Relaxed structures: SnSe2 on PdSe2

In the stack, the two sheets are strained by up to about 3% to share a cell.

The stack (Pd12Se54Sn15), relaxed in r2SCAN+rVV10:
81
Lattice="11.5777 0 0 -5.7889 16.7398 0 0 0 21.9742" pbc="T T F"
Se -0.69 3.379 6.915
Se 7.998 4.993 6.921
Se -3.569 10.575 6.941
Se 5.12 3.367 6.97
Se 2.223 4.999 6.968
Se -0.674 8.957 6.987
Se 5.11 8.957 6.978
Se 2.211 10.578 7.001
Se -0.669 14.529 7.009
Se 5.097 14.541 6.951
Se -3.562 16.152 6.982
Se 2.208 16.153 6.999
Pd 0.002 0 7.751
Pd 2.903 2.794 7.754
Pd 8.686 2.798 7.752
Pd 0.002 5.57 7.75
Pd 5.798 5.576 7.752
Pd -2.895 8.373 7.764
Pd 2.899 8.371 7.782
Pd 0.001 11.153 7.819
Pd 5.798 11.162 7.758
Pd -2.891 13.95 7.789
Pd 2.899 13.951 7.799
Pd 0.002 16.737 7.813
Se 0.674 2.217 8.484
Se 9.345 6.149 8.51
Se 3.591 6.16 8.541
Se 0.679 7.762 8.549
Se 6.457 13.386 8.532
Se 3.565 0.591 8.571
Se 9.367 0.599 8.551
Se 6.47 2.223 8.569
Se 6.466 7.788 8.554
Se -2.243 11.72 8.562
Se 3.593 11.737 8.563
Se 0.679 13.368 8.603
Se 4.15 2.417 11.805
Se 8.057 2.413 11.825
Se 2.198 5.74 11.832
Se 6.108 5.745 11.797
Se 0.302 9.119 11.839
Se 4.156 9.097 11.797
Se 8.051 9.102 11.808
Se 6.098 12.416 11.833
Se -1.606 12.471 11.837
Se 2.223 12.456 11.832
Se -3.568 15.777 11.809
Se 0.313 15.806 11.797
Se 4.18 15.764 11.82
Se 0.295 2.393 11.872
Se -1.587 5.738 11.859
Sn 0.31 0.156 13.407
Sn 4.167 0.171 13.362
Sn 8.028 0.169 13.373
Sn 2.233 3.517 13.418
Sn 6.098 3.516 13.37
Sn 9.961 3.513 13.446
Sn 0.311 6.867 13.425
Sn 4.164 6.87 13.36
Sn 8.037 6.87 13.378
Sn -1.612 10.22 13.401
Sn 2.234 10.218 13.391
Sn 6.103 10.206 13.38
Sn -3.548 13.565 13.397
Sn 0.311 13.573 13.401
Sn 4.165 13.561 13.402
Se 6.093 1.29 14.933
Se 4.179 4.649 14.941
Se 6.096 7.982 14.935
Se 2.253 1.272 14.958
Se 9.943 1.26 14.974
Se 0.316 4.627 15.004
Se 8.009 4.643 14.957
Se -1.629 7.982 14.97
Se 2.254 7.984 14.957
Se -3.546 11.332 14.956
Se 0.31 11.336 14.971
Se 4.166 11.327 14.952
Se -1.621 14.698 14.952
Se 2.233 14.692 14.958
Se 6.1 14.667 14.97
